Relaxed surfaces of B3O2F5 (P21/c)

Miller indices refer to the conventional cell with roughly a = 4.6 Å, b = 4.1 Å, c = 24.8 Å, beta = 102.4°. A slab's termination, or an adsorbate's site, needn't be the most stable one. Unless it was free, the lattice is the bulk crystal's, which may come from another functional.

A (001) slab (12 B, 20 F and 8 O atoms), relaxed in r2SCAN with the first 20 atoms held:
40
Lattice="4.1316 0 0 0 4.614 0 0 0 35.7359" pbc="T T F"
F 0.857 0.908 12.913
F 2.904 3.069 12.906
B 0.614 1.262 14.172
B 2.677 2.714 14.17
O 3.3 1.389 14.499
O 1.235 2.588 14.508
O 1.234 0.281 15.147
O 3.3 3.696 15.138
B 2.68 0.408 15.474
B 0.611 3.57 15.475
F 2.923 0.762 16.733
F 0.839 3.215 16.74
F 1.064 1.171 18.996
F 2.645 2.815 19.01
B 1.623 2.21 19.567
F 1.153 2.657 20.718
F 2.979 0.683 21.334
B 2.508 1.13 22.485
F 1.486 0.525 23.042
F 3.067 2.169 23.056
F 3.573 1.191 6.592
F 0.993 4.14 6.552
B 0.443 0.554 7.148
F 0.904 0.96 8.318
F 3.207 3.604 8.925
B 3.683 4.06 10.069
F 3.127 0.489 10.636
F 0.576 3.459 10.627
F 3.284 0.108 25.334
F 1.206 2.56 25.339
B 1.446 2.914 26.598
B 3.514 4.367 26.598
O 2.892 3.041 26.928
O 0.826 4.241 26.932
O 2.891 0.735 27.567
O 0.826 1.934 27.572
B 1.448 0.607 27.904
B 3.513 2.061 27.902
F 1.216 0.252 29.165
F 3.276 2.415 29.163

A (001) slab (12 B, 20 F and 8 O atoms), relaxed in r2SCAN:
40
Lattice="4.1316 0 0 0 4.614 0 0 0 37.3756" pbc="T T F"
F 3.233 4.498 6.701
B 3.744 0.477 7.752
F 3.231 1.605 8.185
F 0.654 4.566 8.359
F 2.881 4.282 10.546
F 0.831 2.121 10.552
B 0.589 2.475 11.811
B 2.652 3.928 11.81
O 3.275 2.603 12.139
O 1.21 3.802 12.146
O 3.276 0.296 12.778
O 1.209 1.495 12.786
B 0.587 0.17 13.114
B 2.655 1.622 13.114
F 2.897 1.975 14.373
F 0.815 4.428 14.378
F 1.062 2.417 16.662
F 2.641 4.062 16.65
B 1.621 3.463 17.218
F 1.152 3.926 18.363
F 2.98 1.962 19.013
B 2.511 2.425 20.157
F 1.49 1.827 20.725
F 3.07 3.471 20.714
F 3.317 1.46 22.997
F 1.234 3.913 23.003
B 3.545 1.105 24.261
B 1.477 4.266 24.262
O 0.856 0.978 24.598
O 2.922 4.393 24.589
O 2.922 2.086 25.23
O 0.856 3.285 25.236
B 1.479 1.96 25.566
B 3.543 3.413 25.565
F 1.25 1.606 26.83
F 3.301 3.767 26.824
F 3.478 1.322 29.016
F 0.901 4.283 29.191
B 0.387 0.797 29.623
F 0.899 1.39 30.675
